Relaxed structures from a DFT study of Si in place of Al at the 180° domain wall on (10-10) in wurtzite AlN

They can include metastable forms and reference structures, such as a clean host or a free molecule. Learned potentials proposed many of the starting structures, and made any amorphous part.

The defect with the wall at one place (Al107N108Si, charge +1), relaxed in r2SCAN+rVV10:
216
Lattice="9.9454 0 0 0 9.3111 0 -0.0006 1.5534 24.2525" pbc="T T T"
N 2.723 2.242 0.942
Al 4.644 2.242 0.946
N 7.696 2.242 0.943
Al 9.616 2.242 0.947
N 2.723 5.345 0.942
Al 4.644 5.346 0.945
N 7.697 5.346 0.943
Al 9.616 5.345 0.947
N 2.723 8.45 0.942
Al 4.644 8.45 0.945
N 7.696 8.45 0.943
Al 9.616 8.45 0.946
N 0.254 0.69 1.819
Al 2.143 0.69 1.803
N 5.227 0.69 1.817
Al 7.115 0.69 1.804
N 0.254 3.794 1.821
Al 2.143 3.794 1.805
N 5.227 3.794 1.818
Al 7.115 3.794 1.805
N 0.254 6.898 1.819
Al 2.143 6.898 1.803
N 5.227 6.898 1.817
Al 7.115 6.898 1.804
N 2.734 0.69 3.608
Al 4.63 0.69 3.607
N 7.707 0.69 3.608
Al 9.602 0.69 3.609
N 2.734 3.794 3.61
Al 4.63 3.794 3.608
N 7.708 3.794 3.61
Al 9.603 3.794 3.612
N 2.734 6.898 3.608
Al 4.63 6.898 3.607
N 7.707 6.898 3.608
Al 9.602 6.898 3.609
N 0.248 2.24 4.511
Al 2.148 2.241 4.497
N 5.221 2.242 4.505
Al 7.12 2.242 4.497
N 0.248 5.348 4.511
Al 2.148 5.347 4.497
N 5.221 5.346 4.505
Al 7.12 5.346 4.497
N 0.248 8.45 4.51
Al 2.148 8.45 4.495
N 5.221 8.45 4.505
Al 7.119 8.45 4.495
N 2.733 2.24 6.301
Al 4.632 2.242 6.29
N 7.709 2.24 6.3
Al 9.606 2.24 6.296
N 2.733 5.348 6.301
Al 4.632 5.346 6.29
N 7.709 5.348 6.3
Al 9.606 5.349 6.296
N 2.734 8.45 6.297
Al 4.632 8.45 6.289
N 7.706 8.45 6.3
Al 9.602 8.45 6.293
N 0.248 0.68 7.215
Al 2.148 0.688 7.185
N 5.219 0.689 7.196
Al 7.116 0.691 7.182
N 0.248 3.794 7.197
Al 2.146 3.794 7.184
N 5.221 3.794 7.192
Al 7.118 3.794 7.183
N 0.248 6.908 7.215
Al 2.148 6.901 7.185
N 5.219 6.899 7.196
Al 7.116 6.898 7.182
N 2.727 0.682 8.992
Al 4.634 0.69 8.98
N 7.71 0.69 8.989
Al 9.597 0.707 8.989
N 2.734 3.794 8.986
Al 4.633 3.794 8.976
N 7.708 3.794 8.986
Al 9.605 3.794 8.978
N 2.727 6.907 8.992
Al 4.634 6.899 8.98
N 7.71 6.898 8.989
Al 9.598 6.883 8.989
N 0.252 2.242 9.883
Al 2.148 2.244 9.868
N 5.217 2.241 9.879
Al 7.109 2.246 9.868
N 0.251 5.346 9.883
Al 2.147 5.345 9.868
N 5.217 5.347 9.879
Al 7.109 5.343 9.868
Al 2.159 8.45 9.884
N 5.236 8.45 9.886
Al 7.122 8.45 9.853
N 0.216 8.45 9.988
N 2.734 2.235 11.67
Al 4.632 2.241 11.673
N 7.721 2.241 11.665
Al 9.599 2.247 11.661
Al 4.632 5.348 11.673
N 7.721 5.348 11.665
Al 9.599 5.342 11.661
N 2.734 5.354 11.67
N 2.757 8.45 11.666
N 7.82 8.45 11.668
Si 9.595 8.45 11.672
Al 4.639 8.45 11.673
N 0.243 3.794 12.535
Al 2.168 3.794 12.538
N 5.208 3.794 12.534
Al 7.128 3.795 12.536
Al 2.179 6.909 12.53
N 5.233 6.905 12.528
Al 7.142 6.885 12.543
N 0.21 6.991 12.485
N 0.21 9.909 12.485
Al 2.179 9.991 12.529
N 5.233 9.995 12.528
Al 7.142 10.015 12.543
Al 0.34 3.795 14.42
N 2.256 3.795 14.408
Al 5.303 3.795 14.418
N 7.225 3.795 14.406
Al 0.325 6.913 14.422
N 2.233 6.898 14.391
Al 5.315 6.901 14.418
N 7.237 6.902 14.406
Al 0.325 9.988 14.423
N 2.233 10.003 14.391
Al 5.316 10 14.418
N 7.237 9.999 14.406
Al 2.833 2.242 15.275
N 4.721 2.237 15.274
Al 7.806 2.246 15.278
N 9.695 2.236 15.262
Al 2.833 5.348 15.274
Al 7.806 5.344 15.279
N 4.721 5.352 15.274
N 9.695 5.353 15.262
Al 2.829 8.45 15.272
N 4.717 8.45 15.273
Al 7.804 8.45 15.288
N 9.691 8.45 15.282
Al 0.346 2.241 17.078
N 2.241 2.241 17.062
Al 5.318 2.242 17.081
N 7.215 2.242 17.066
Al 0.346 5.349 17.077
N 2.241 5.349 17.062
Al 5.318 5.348 17.081
N 7.215 5.348 17.066
Al 0.347 8.45 17.088
N 2.241 8.451 17.061
Al 5.315 8.451 17.083
N 7.211 8.451 17.07
Al 2.828 3.795 17.965
N 4.727 3.795 17.961
Al 7.8 3.795 17.969
N 9.7 3.795 17.955
Al 2.829 6.899 17.969
N 4.727 6.899 17.964
Al 7.799 6.898 17.972
N 9.699 6.898 17.962
Al 2.829 10.003 17.969
N 4.727 10.003 17.964
Al 7.799 10.003 17.972
N 9.699 10.003 17.962
Al 0.342 3.795 19.762
N 2.24 3.795 19.753
Al 5.314 3.795 19.764
N 7.214 3.795 19.756
Al 0.342 6.898 19.766
N 2.24 6.899 19.756
Al 5.314 6.899 19.766
N 7.213 6.899 19.758
Al 0.342 10.003 19.766
N 2.24 10.002 19.756
Al 5.314 10.003 19.767
N 7.213 10.003 19.758
Al 2.832 2.244 20.652
N 4.727 2.244 20.654
Al 7.805 2.244 20.654
N 9.7 2.244 20.653
Al 2.832 5.347 20.652
N 4.727 5.347 20.654
Al 7.805 5.347 20.654
N 9.7 5.346 20.653
Al 2.832 8.451 20.653
N 4.728 8.451 20.655
Al 7.805 8.451 20.654
N 9.7 8.451 20.654
N 2.235 2.244 22.444
N 7.208 2.244 22.445
N 2.235 5.347 22.444
N 7.208 5.347 22.445
N 2.235 8.451 22.445
N 7.208 8.451 22.446
Al 0.347 2.244 22.457
Al 5.32 2.244 22.457
Al 0.347 5.347 22.457
Al 5.32 5.347 22.457
Al 0.347 8.451 22.457
Al 5.32 8.451 22.457
Al 2.819 3.795 23.315
N 4.739 3.795 23.32
Al 7.792 3.796 23.316
N 9.712 3.795 23.321
Al 2.819 6.899 23.315
N 4.739 6.899 23.32
Al 7.792 6.899 23.316
N 9.712 6.899 23.32
Al 2.819 10.003 23.314
N 4.739 10.003 23.319
Al 7.791 10.003 23.316
N 9.712 10.003 23.32

The defect with the wall at one place (Al107N108Si, charge +1), relaxed in r2SCAN+rVV10:
216
Lattice="9.9454 0 0 0 9.3111 0 -0.0006 1.5534 24.2525" pbc="T T T"
N 2.724 2.242 0.942
Al 4.644 2.242 0.946
N 7.697 2.242 0.943
Al 9.617 2.242 0.947
N 2.724 5.345 0.942
Al 4.644 5.345 0.946
N 7.697 5.345 0.943
Al 9.617 5.345 0.947
N 2.724 8.449 0.942
Al 4.644 8.45 0.946
N 7.697 8.45 0.942
Al 9.617 8.45 0.946
N 0.254 0.69 1.819
Al 2.143 0.69 1.803
N 5.227 0.69 1.817
Al 7.115 0.69 1.803
N 0.254 3.794 1.821
Al 2.142 3.794 1.804
N 5.227 3.794 1.819
Al 7.116 3.794 1.804
N 0.254 6.898 1.819
Al 2.143 6.898 1.803
N 5.227 6.897 1.817
Al 7.115 6.897 1.803
N 2.733 0.69 3.608
Al 4.629 0.69 3.607
N 7.706 0.69 3.608
Al 9.601 0.69 3.608
N 2.733 3.794 3.61
Al 4.629 3.794 3.608
N 7.707 3.794 3.61
Al 9.602 3.794 3.612
N 2.733 6.898 3.607
Al 4.629 6.898 3.607
N 7.706 6.898 3.608
Al 9.601 6.898 3.608
N 0.247 2.239 4.511
Al 2.146 2.241 4.497
N 5.22 2.241 4.506
Al 7.119 2.242 4.496
N 0.247 5.348 4.511
Al 2.146 5.347 4.496
N 5.22 5.346 4.506
Al 7.119 5.346 4.496
N 0.246 8.449 4.51
Al 2.146 8.45 4.495
N 5.219 8.449 4.505
Al 7.118 8.45 4.495
N 2.73 2.24 6.3
Al 4.629 2.242 6.29
N 7.706 2.24 6.3
Al 9.603 2.239 6.295
N 2.73 5.348 6.3
Al 4.629 5.346 6.29
N 7.706 5.348 6.3
Al 9.603 5.349 6.295
N 2.732 8.45 6.297
Al 4.629 8.45 6.289
N 7.703 8.45 6.299
Al 9.599 8.45 6.292
N 0.245 0.68 7.214
Al 2.146 0.688 7.185
N 5.216 0.689 7.197
Al 7.113 0.691 7.182
N 0.245 3.794 7.196
Al 2.143 3.794 7.184
N 5.218 3.794 7.192
Al 7.115 3.794 7.183
N 0.245 6.908 7.214
Al 2.145 6.901 7.185
N 5.216 6.899 7.197
Al 7.113 6.898 7.182
N 2.723 0.682 8.991
Al 4.629 0.69 8.98
N 7.705 0.69 8.989
Al 9.592 0.707 8.987
N 2.73 3.794 8.986
Al 4.627 3.794 8.975
N 7.703 3.794 8.986
Al 9.6 3.794 8.975
N 2.723 6.907 8.991
Al 4.629 6.899 8.98
N 7.705 6.898 8.989
Al 9.592 6.883 8.987
N 0.246 2.242 9.881
Al 2.145 2.244 9.872
N 5.211 2.241 9.879
Al 7.106 2.246 9.871
N 0.246 5.346 9.881
Al 2.145 5.345 9.872
N 5.212 5.347 9.879
Al 7.106 5.343 9.871
Al 2.157 8.45 9.887
N 5.234 8.45 9.889
Al 7.122 8.45 9.857
N 0.212 8.45 9.989
N 2.72 2.235 11.673
Al 4.63 2.241 11.669
N 7.707 2.241 11.667
Al 9.595 2.248 11.653
Al 4.63 5.348 11.669
N 7.707 5.348 11.667
Al 9.596 5.341 11.653
N 2.72 5.354 11.672
N 7.812 8.45 11.669
Si 9.593 8.45 11.669
N 2.744 8.45 11.668
Al 4.635 8.45 11.669
N 0.213 6.991 12.507
N 0.212 9.909 12.507
N 0.245 3.794 12.558
Al 2.145 3.794 12.562
N 5.214 3.794 12.559
Al 7.108 3.795 12.561
Al 2.157 6.91 12.553
N 5.235 6.906 12.557
Al 7.121 6.884 12.568
Al 2.156 9.99 12.553
N 5.235 9.994 12.557
Al 7.121 10.016 12.568
N 2.742 3.795 14.347
N 7.711 3.795 14.347
N 2.734 6.901 14.337
N 7.714 6.902 14.347
N 2.734 10 14.336
N 7.714 9.999 14.347
Al 4.629 3.795 14.366
Al 9.596 3.795 14.362
Al 4.63 6.9 14.364
Al 9.592 6.913 14.376
Al 4.63 10.001 14.363
Al 9.592 9.988 14.377
N 0.243 2.234 15.197
Al 2.164 2.243 15.219
N 5.208 2.24 15.22
Al 7.127 2.244 15.225
Al 2.164 5.346 15.219
N 5.209 5.349 15.22
Al 7.127 5.345 15.225
N 0.243 5.356 15.197
N 0.244 8.45 15.22
Al 2.165 8.45 15.226
N 5.204 8.45 15.223
Al 7.12 8.45 15.229
Al 0.336 2.24 17.099
N 2.254 2.242 17.087
Al 5.308 2.243 17.109
N 7.229 2.242 17.092
Al 0.336 5.35 17.099
N 2.254 5.348 17.087
Al 5.308 5.347 17.109
N 7.229 5.348 17.092
Al 0.34 8.45 17.112
N 2.259 8.45 17.093
Al 5.305 8.451 17.113
N 7.227 8.45 17.094
Al 2.836 3.795 17.961
N 4.724 3.795 17.966
Al 7.81 3.795 17.963
N 9.699 3.795 17.955
Al 2.837 6.897 17.965
N 4.724 6.898 17.97
Al 7.809 6.899 17.965
N 9.697 6.898 17.964
Al 2.837 10.004 17.965
N 4.724 10.003 17.97
Al 7.809 10.002 17.965
N 9.697 10.003 17.964
Al 0.348 3.795 19.765
N 2.244 3.795 19.753
Al 5.321 3.795 19.77
N 7.218 3.795 19.755
Al 0.348 6.898 19.77
N 2.244 6.898 19.756
Al 5.321 6.899 19.773
N 7.218 6.899 19.758
Al 0.348 10.003 19.77
N 2.244 10.003 19.756
Al 5.321 10.003 19.773
N 7.218 10.002 19.758
Al 2.834 2.244 20.651
N 4.731 2.244 20.655
Al 7.807 2.244 20.652
N 9.704 2.245 20.652
Al 2.834 5.346 20.651
N 4.731 5.346 20.655
Al 7.807 5.346 20.652
N 9.704 5.346 20.652
Al 2.834 8.451 20.652
N 4.731 8.451 20.656
Al 7.807 8.451 20.653
N 9.704 8.451 20.653
N 2.237 2.244 22.444
N 7.211 2.244 22.445
N 2.237 5.347 22.444
N 7.211 5.347 22.445
N 2.237 8.451 22.445
N 7.21 8.451 22.445
Al 0.35 2.244 22.457
Al 5.323 2.244 22.459
Al 0.35 5.347 22.457
Al 5.322 5.347 22.459
Al 0.35 8.451 22.458
Al 5.322 8.451 22.459
Al 2.82 3.795 23.315
N 4.741 3.795 23.321
Al 7.793 3.795 23.315
N 9.714 3.795 23.321
Al 2.82 6.899 23.315
N 4.741 6.899 23.32
Al 7.793 6.899 23.315
N 9.714 6.899 23.32
Al 2.82 10.003 23.314
N 4.741 10.003 23.32
Al 7.793 10.003 23.315
N 9.714 10.003 23.319
